Relaxed structures from a DFT study of Si on As's site at the Ga core of the 30° Shockley partial in GaAs (F-43m)

They can include metastable forms and reference structures, such as a clean host or a free molecule. Learned potentials proposed many of the starting structures, and made any amorphous part.

The defect in the dipole's cell (As287Ga288Si), relaxed in r2SCAN:
576
Lattice="21.4436 -19.6645 0.9696 20.3312 19.6645 -0.8532 0 0 16.0337" pbc="T T T"
As 12.494 9.407 -0.36
Ga 28.723 10.222 -0.288
As 17.195 6.134 -0.185
As 24.152 6.12 -0.154
Ga 19.516 6.942 -0.153
Ga 26.458 6.934 -0.207
As 19.488 9.396 -0.167
As 26.426 9.387 -0.212
Ga 14.827 10.22 -0.234
Ga 21.804 10.207 -0.161
As 14.853 12.68 -0.21
Ga 24.113 13.478 -0.154
As 21.915 2.85 -0.072
Ga 17.261 3.683 -0.118
Ga 24.221 3.667 -0.098
As 21.804 12.663 -0.126
Ga 17.182 13.488 -0.136
As 17.251 15.946 -0.051
As 24.137 15.933 -0.079
Ga 22.029 0.397 0.046
Ga 19.579 16.777 -0.024
As 12.969 -0.455 0.141
Ga 15.215 0.414 0.053
Ga 26.858 -2.863 0.237
Ga 12.987 -2.917 0.287
As 31.639 -3.582 0.398
Ga 10.729 -6.306 0.469
Ga 31.634 -6.062 0.489
As 10.757 -3.896 0.475
As 8.392 -7.008 0.593
Ga 6.099 -2.899 0.717
Ga 33.995 -2.821 0.85
As 6.14 -0.425 0.858
Ga 3.902 0.446 0.965
As 41.224 -0.423 1.098
Ga 38.932 0.411 1.16
As 4.219 2.888 1.202
As 34.165 -0.373 1.281
Ga 6.581 3.692 1.265
As 6.637 6.149 1.368
Ga 34.489 3.746 1.507
As 34.526 6.189 1.539
Ga 8.982 6.936 1.556
Ga 11.331 10.257 1.618
As 11.427 2.811 1.682
As 32.191 2.99 1.677
As 13.689 6.131 1.722
Ga 29.909 6.994 1.673
As 29.891 9.434 1.694
As 9.582 -0.621 1.763
Ga 13.743 3.676 1.798
As 27.622 6.135 1.791
Ga 16.017 6.947 1.805
As 16 9.403 1.783
As 22.961 9.389 1.839
Ga 18.324 10.214 1.836
Ga 25.27 10.201 1.801
As 25.262 12.653 1.831
As 18.433 2.857 1.91
As 25.384 2.854 1.911
Ga 20.747 3.67 1.92
Ga 27.681 3.677 1.852
As 20.68 6.123 1.86
Ga 22.993 6.935 1.851
As 18.339 12.671 1.871
Ga 20.657 13.487 1.889
As 23.22 -0.42 2.05
As 30.044 -0.414 1.954
Ga 25.524 0.399 2.011
As 20.71 15.944 1.973
Ga 23.025 16.776 1.954
As 16.277 -0.415 2.113
Ga 11.765 0.398 2.075
Ga 18.577 0.408 2.07
As 18.73 -16.789 2.21
Ga 21.04 -15.956 2.174
As 21.041 -3.685 2.193
Ga 16.409 -2.868 2.217
Ga 23.355 -2.873 2.196
As 21.107 -13.501 2.252
Ga 16.498 -12.67 2.313
Ga 23.427 -12.681 2.261
As 16.502 -10.219 2.336
As 23.451 -10.225 2.289
Ga 18.811 -9.405 2.291
Ga 25.777 -9.41 2.331
As 18.789 -6.952 2.274
As 25.77 -6.954 2.306
Ga 21.103 -6.138 2.258
As 14.116 -3.704 2.306
As 28.054 -3.678 2.286
Ga 30.382 -2.829 2.326
Ga 14.155 -6.158 2.352
Ga 28.1 -6.134 2.375
Ga 9.556 -3.009 2.406
Ga 32.172 0.646 2.379
As 30.45 -10.254 2.483
Ga 11.876 -9.442 2.467
As 11.861 -6.998 2.495
As 32.794 -6.934 2.536
Ga 7.233 -6.201 2.612
As 7.25 -3.756 2.666
Ga 7.494 0.418 2.745
Ga 35.135 -6.15 2.755
As 35.19 -3.691 2.841
Ga 37.543 -2.893 2.932
As 2.833 -0.423 2.974
Ga 0.548 0.422 3.035
As 37.789 -0.437 3.147
Ga 35.502 0.362 3.248
As 7.795 2.831 3.258
As 35.617 2.853 3.463
Ga 10.17 3.591 3.607
As 10.163 6.075 3.594
Ga 33.379 6.987 3.563
Ga 31.085 3.842 3.691
As 31.05 6.258 3.68
Ga 12.493 6.934 3.7
As 12.494 9.407 3.65
Ga 28.736 10.223 3.718
As 14.928 2.854 3.845
As 28.842 2.857 3.842
As 17.19 6.126 3.825
Ga 26.464 6.948 3.8
As 19.489 9.394 3.841
As 26.431 9.4 3.795
Ga 14.826 10.221 3.776
Ga 21.806 10.209 3.848
As 14.846 12.683 3.805
As 21.918 2.853 3.934
Ga 17.254 3.672 3.895
Ga 24.222 3.668 3.91
As 24.159 6.124 3.853
Ga 19.512 6.938 3.857
As 21.816 12.667 3.88
Ga 17.177 13.488 3.878
Ga 24.129 13.487 3.853
As 24.182 15.947 3.926
Ga 22.063 0.401 4.044
Ga 28.919 0.373 3.982
As 17.234 15.945 3.971
Ga 19.56 16.775 3.99
As 19.767 -0.417 4.064
As 26.63 -0.425 4.059
Ga 15.057 0.41 4.087
As 22.184 -16.781 4.173
Ga 17.576 -15.964 4.23
Ga 24.512 -15.949 4.183
As 17.576 -3.69 4.218
As 24.533 -3.691 4.222
Ga 19.878 -2.87 4.187
As 12.732 -0.435 4.197
As 17.64 -13.505 4.3
As 24.585 -13.494 4.268
Ga 19.949 -12.682 4.264
Ga 26.917 -12.679 4.331
As 19.966 -10.225 4.293
Ga 22.283 -9.409 4.29
As 15.327 -6.964 4.341
As 22.268 -6.954 4.271
Ga 17.631 -6.142 4.28
Ga 24.591 -6.144 4.296
Ga 12.94 -2.884 4.299
Ga 26.856 -2.871 4.259
As 13.049 -10.241 4.439
As 26.952 -10.219 4.351
Ga 15.349 -9.413 4.352
As 29.3 -6.93 4.41
As 31.661 -3.584 4.406
Ga 29.288 -9.402 4.461
Ga 10.67 -6.142 4.486
Ga 31.634 -6.066 4.504
As 10.636 -3.662 4.499
As 8.383 -6.993 4.602
Ga 6.17 -2.9 4.719
As 6.416 -0.436 4.816
Ga 34.04 -2.852 4.855
Ga 4.09 0.42 4.937
Ga 32.253 0.643 4.865
As 41.152 -0.424 5.128
Ga 38.861 0.414 5.205
As 4.248 2.876 5.201
As 34.38 -0.436 5.281
Ga 6.596 3.682 5.259
As 6.647 6.142 5.365
Ga 34.51 3.748 5.486
As 34.535 6.19 5.547
As 32.228 2.971 5.641
Ga 8.987 6.936 5.558
Ga 11.329 10.26 5.627
As 11.385 2.787 5.713
As 13.678 6.113 5.733
Ga 29.903 7.002 5.711
As 29.889 9.44 5.713
Ga 13.724 3.651 5.815
Ga 27.673 3.68 5.829
As 27.617 6.137 5.797
Ga 16.009 6.937 5.813
As 15.997 9.395 5.789
As 22.959 9.387 5.848
Ga 18.323 10.208 5.842
Ga 25.268 10.197 5.812
As 25.256 12.648 5.846
As 18.439 2.857 5.916
As 25.377 2.852 5.92
Ga 20.751 3.67 5.928
As 20.681 6.123 5.867
Ga 22.994 6.933 5.857
As 18.342 12.665 5.876
Ga 20.661 13.486 5.892
Ga 23.034 16.782 5.946
As 30.243 -0.356 5.952
Ga 18.595 0.408 6.042
As 20.72 15.943 5.969
As 16.302 -0.421 6.061
As 23.194 -0.424 6.076
Ga 25.488 0.396 6.052
As 18.715 -16.787 6.222
Ga 21.03 -15.954 6.186
As 21.04 -3.686 6.206
Ga 16.41 -2.873 6.211
Ga 23.354 -2.875 6.208
As 21.102 -13.498 6.262
Ga 16.503 -12.667 6.319
Ga 23.422 -12.673 6.271
As 16.504 -10.217 6.349
As 23.452 -10.218 6.298
Ga 18.812 -9.404 6.303
Ga 25.78 -9.402 6.344
As 18.788 -6.952 6.288
As 25.779 -6.945 6.316
Ga 14.16 -6.162 6.346
Ga 21.101 -6.139 6.27
As 14.118 -3.709 6.285
As 28.081 -3.657 6.294
Ga 30.415 -2.792 6.335
Ga 11.625 0.387 6.271
Ga 11.876 -9.445 6.442
As 11.864 -7.003 6.436
Ga 28.112 -6.119 6.391
As 30.451 -10.254 6.491
As 32.789 -6.93 6.551
Ga 7.227 -6.213 6.632
Ga 9.522 -3.007 6.624
As 7.224 -3.773 6.713
Ga 35.129 -6.148 6.777
As 35.174 -3.69 6.881
As 2.871 -0.415 6.912
Ga 7.35 0.438 6.946
Ga 37.522 -2.882 6.955
Ga 0.58 0.423 6.991
As 37.705 -0.42 7.204
As 9.515 -0.613 7.254
Ga 35.403 0.435 7.348
As 7.757 2.857 7.286
As 35.599 2.896 7.484
Ga 10.148 3.608 7.63
As 10.154 6.086 7.605
Ga 33.372 6.992 7.569
Ga 31.088 3.723 7.68
As 31.07 6.177 7.679
Ga 12.489 6.935 7.707
As 12.495 9.405 7.655
Ga 28.722 10.222 7.73
As 28.814 2.882 7.839
As 17.195 6.134 7.833
Ga 26.458 6.935 7.811
As 26.425 9.387 7.805
Ga 14.827 10.218 7.782
As 14.854 12.677 7.813
Ga 29.008 0.436 7.926
As 14.948 2.853 7.852
As 21.914 2.85 7.945
Ga 17.261 3.683 7.899
Ga 24.221 3.667 7.92
As 24.151 6.121 7.863
Ga 19.515 6.942 7.865
As 19.488 9.395 7.851
Ga 21.803 10.207 7.857
As 21.804 12.663 7.891
Ga 17.183 13.487 7.881
Ga 24.113 13.478 7.863
As 24.137 15.933 7.938
As 26.704 -0.414 8.035
As 17.256 15.944 7.966
Ga 19.582 16.777 7.991
As 19.725 -0.416 8.082
Ga 15.214 0.414 8.07
Ga 22.029 0.397 8.064
As 22.192 -16.782 8.171
Ga 17.575 -15.961 8.247
Ga 24.52 -15.951 8.18
As 17.561 -3.685 8.228
As 24.545 -3.683 8.227
Ga 19.867 -2.868 8.196
As 12.969 -0.455 8.158
As 17.638 -13.502 8.312
As 24.588 -13.497 8.268
Ga 19.949 -12.681 8.275
Ga 26.922 -12.689 8.333
As 19.969 -10.225 8.301
Ga 22.286 -9.407 8.3
As 22.274 -6.952 8.279
Ga 17.62 -6.139 8.29
Ga 24.596 -6.138 8.305
Ga 12.987 -2.917 8.304
Ga 26.872 -2.865 8.27
As 13.028 -10.222 8.447
As 26.953 -10.226 8.358
Ga 15.337 -9.412 8.361
As 15.312 -6.959 8.352
As 29.298 -6.93 8.424
As 31.631 -3.578 8.424
Ga 29.287 -9.402 8.47
Ga 10.729 -6.305 8.486
Ga 31.631 -6.059 8.525
As 10.756 -3.896 8.492
As 8.391 -7.008 8.611
Ga 6.099 -2.899 8.734
Ga 33.994 -2.825 8.888
As 6.14 -0.425 8.874
Ga 3.901 0.446 8.982
As 41.224 -0.423 9.114
Ga 38.931 0.41 9.181
As 4.219 2.887 9.219
As 34.164 -0.376 9.31
Ga 6.58 3.692 9.282
As 6.636 6.148 9.385
Ga 34.487 3.743 9.524
As 34.527 6.187 9.555
Ga 8.981 6.937 9.573
Ga 11.33 10.261 9.631
As 11.427 2.811 9.699
As 32.192 2.983 9.694
As 13.688 6.132 9.738
Ga 29.91 6.992 9.689
As 29.891 9.433 9.71
As 9.582 -0.621 9.78
Ga 13.743 3.677 9.815
As 27.622 6.133 9.806
Ga 16.016 6.948 9.822
As 15.998 9.404 9.801
Ga 25.27 10.201 9.819
As 25.262 12.653 9.849
As 18.433 2.857 9.927
As 25.385 2.852 9.927
Ga 20.747 3.67 9.937
Ga 27.683 3.675 9.867
As 20.68 6.123 9.877
Ga 22.993 6.935 9.868
As 22.96 9.389 9.857
Ga 18.323 10.215 9.853
As 18.337 12.671 9.889
Ga 20.655 13.487 9.906
As 30.045 -0.43 9.966
Ga 25.527 0.396 10.029
As 20.709 15.944 9.99
Ga 23.023 16.776 9.971
As 16.277 -0.415 10.13
As 23.222 -0.421 10.066
Ga 11.765 0.398 10.092
Ga 18.577 0.408 10.087
As 18.729 -16.789 10.226
Ga 21.039 -15.956 10.191
As 21.044 -3.685 10.207
Ga 16.409 -2.868 10.234
Ga 23.36 -2.874 10.21
As 21.106 -13.501 10.268
Ga 16.497 -12.67 10.33
Ga 23.426 -12.681 10.278
As 23.451 -10.225 10.306
Ga 18.811 -9.405 10.308
As 18.79 -6.952 10.291
As 25.773 -6.953 10.323
Ga 21.103 -6.138 10.274
As 14.116 -3.704 10.323
As 28.079 -3.668 10.299
As 16.502 -10.219 10.352
Ga 25.776 -9.408 10.35
Ga 14.156 -6.158 10.369
Ga 28.101 -6.123 10.407
Ga 9.556 -3.009 10.423
Ga 30.436 -2.839 10.432
Ga 32.161 0.639 10.408
As 30.449 -10.255 10.502
Ga 11.876 -9.442 10.484
As 11.861 -6.999 10.512
As 32.787 -6.939 10.564
Ga 7.233 -6.201 10.63
As 7.25 -3.756 10.684
Ga 35.122 -6.142 10.77
Ga 7.493 0.418 10.762
As 35.191 -3.686 10.876
Ga 37.536 -2.897 10.945
As 2.833 -0.423 10.991
Ga 0.547 0.421 11.052
As 37.789 -0.44 11.165
Ga 35.502 0.361 11.278
As 7.795 2.831 11.274
As 35.617 2.854 11.48
Ga 10.169 3.592 11.624
As 10.163 6.076 11.611
Ga 33.379 6.987 11.579
Ga 31.085 3.838 11.707
As 31.052 6.256 11.697
Ga 12.492 6.938 11.716
As 12.492 9.409 11.667
Ga 28.736 10.222 11.734
As 17.189 6.127 11.842
Ga 26.466 6.946 11.816
As 26.431 9.398 11.812
Ga 14.821 10.227 11.793
As 14.839 12.688 11.822
As 14.927 2.855 11.862
As 28.842 2.856 11.857
Ga 17.253 3.672 11.912
Ga 24.223 3.667 11.926
As 24.16 6.123 11.87
Ga 19.511 6.939 11.874
As 19.488 9.395 11.859
Ga 21.805 10.21 11.865
As 21.815 12.668 11.898
Ga 17.169 13.49 11.895
Ga 24.128 13.487 11.87
As 24.181 15.947 11.943
Ga 28.926 0.37 11.993
As 21.919 2.852 11.951
As 17.23 15.947 11.988
Ga 19.555 16.773 12.007
As 19.768 -0.417 12.081
As 26.634 -0.428 12.074
Ga 15.057 0.411 12.104
Ga 22.065 0.4 12.06
As 22.182 -16.782 12.189
Ga 17.576 -15.964 12.247
Ga 24.51 -15.95 12.199
As 17.578 -3.69 12.234
As 24.536 -3.691 12.236
Ga 19.881 -2.87 12.202
As 12.732 -0.434 12.214
As 17.64 -13.504 12.317
As 24.583 -13.497 12.285
Ga 19.949 -12.682 12.281
Ga 26.914 -12.681 12.348
As 19.966 -10.225 12.309
Ga 22.283 -9.409 12.306
As 22.267 -6.954 12.288
Ga 17.632 -6.142 12.297
Ga 24.59 -6.144 12.312
Ga 12.94 -2.884 12.316
Ga 26.864 -2.878 12.267
As 26.949 -10.223 12.367
Ga 15.349 -9.413 12.368
As 15.328 -6.964 12.357
As 29.314 -6.933 12.424
Si 31.657 -3.575 12.428
As 13.049 -10.241 12.455
Ga 29.281 -9.395 12.477
Ga 10.67 -6.142 12.503
Ga 31.632 -5.983 12.514
As 10.636 -3.662 12.516
As 8.383 -6.993 12.619
Ga 6.168 -2.901 12.736
As 6.415 -0.436 12.833
Ga 33.944 -2.861 12.867
Ga 32.256 0.634 12.897
Ga 4.089 0.419 12.953
As 41.153 -0.425 13.145
Ga 38.862 0.412 13.221
As 4.248 2.876 13.217
As 34.386 -0.442 13.303
Ga 6.596 3.682 13.276
As 6.647 6.142 13.381
Ga 34.509 3.75 13.502
As 34.535 6.192 13.564
Ga 8.986 6.939 13.574
Ga 11.329 10.268 13.645
As 11.385 2.788 13.73
As 32.229 2.969 13.658
Ga 29.904 7.001 13.727
As 29.89 9.44 13.73
Ga 13.723 3.653 13.832
Ga 27.675 3.679 13.845
As 13.676 6.115 13.751
As 27.618 6.137 13.814
Ga 16.008 6.939 13.83
As 15.995 9.397 13.806
Ga 25.268 10.196 13.828
As 18.439 2.857 13.933
As 25.378 2.852 13.936
Ga 20.751 3.67 13.944
As 20.682 6.123 13.884
Ga 22.994 6.933 13.873
As 22.959 9.387 13.864
Ga 18.321 10.21 13.859
As 25.256 12.647 13.863
As 18.34 12.667 13.892
Ga 20.658 13.486 13.909
As 30.235 -0.36 13.969
As 20.716 15.944 13.987
Ga 23.031 16.782 13.964
As 16.303 -0.421 14.077
As 23.196 -0.424 14.093
Ga 18.595 0.407 14.058
Ga 25.49 0.396 14.063
As 18.715 -16.788 14.239
Ga 21.029 -15.954 14.203
As 21.041 -3.686 14.222
Ga 16.411 -2.873 14.227
Ga 23.355 -2.876 14.22
As 21.101 -13.499 14.279
Ga 16.504 -12.667 14.336
Ga 23.421 -12.674 14.288
As 23.45 -10.219 14.315
Ga 18.813 -9.404 14.319
As 18.788 -6.951 14.305
As 25.779 -6.946 14.331
Ga 21.101 -6.139 14.286
As 14.118 -3.709 14.301
As 28.074 -3.652 14.314
Ga 30.423 -2.816 14.293
Ga 11.625 0.387 14.288
As 16.504 -10.216 14.366
Ga 25.778 -9.402 14.358
Ga 14.161 -6.162 14.363
Ga 28.111 -6.114 14.39
As 30.452 -10.254 14.504
Ga 11.876 -9.445 14.458
As 11.864 -7.003 14.453
As 32.785 -6.933 14.55
Ga 7.227 -6.214 14.648
Ga 9.522 -3.007 14.64
As 7.224 -3.773 14.73
Ga 35.116 -6.137 14.793
As 35.169 -3.675 14.876
As 2.871 -0.415 14.929
Ga 37.512 -2.882 14.971
Ga 0.58 0.422 15.008
Ga 7.35 0.438 14.963
As 37.705 -0.418 15.221
As 9.515 -0.613 15.27
Ga 35.405 0.445 15.349
As 7.758 2.857 15.303
As 35.6 2.903 15.502
Ga 10.148 3.609 15.647
As 10.154 6.086 15.621
Ga 33.372 6.992 15.585
Ga 31.088 3.725 15.692
As 31.07 6.179 15.697
Ga 12.489 6.937 15.726
Ga 29.005 0.438 15.926
As 14.948 2.853 15.869
As 28.814 2.886 15.86
As 19.725 -0.416 16.099
As 26.702 -0.411 16.052
As 22.192 -16.782 16.188
Ga 24.52 -15.952 16.197
As 17.561 -3.685 16.245
As 24.536 -3.684 16.247
Ga 19.867 -2.868 16.212
Ga 17.577 -15.958 16.263
As 17.639 -13.5 16.329
As 24.588 -13.497 16.284
Ga 19.95 -12.68 16.292
Ga 26.923 -12.689 16.349
As 19.969 -10.224 16.319
Ga 22.286 -9.407 16.316
As 22.273 -6.952 16.296
Ga 17.62 -6.139 16.307
Ga 24.595 -6.139 16.318
As 26.953 -10.226 16.373
Ga 15.337 -9.412 16.378
As 15.312 -6.959 16.369
As 29.299 -6.93 16.43
As 13.028 -10.221 16.464
Ga 29.287 -9.401 16.481
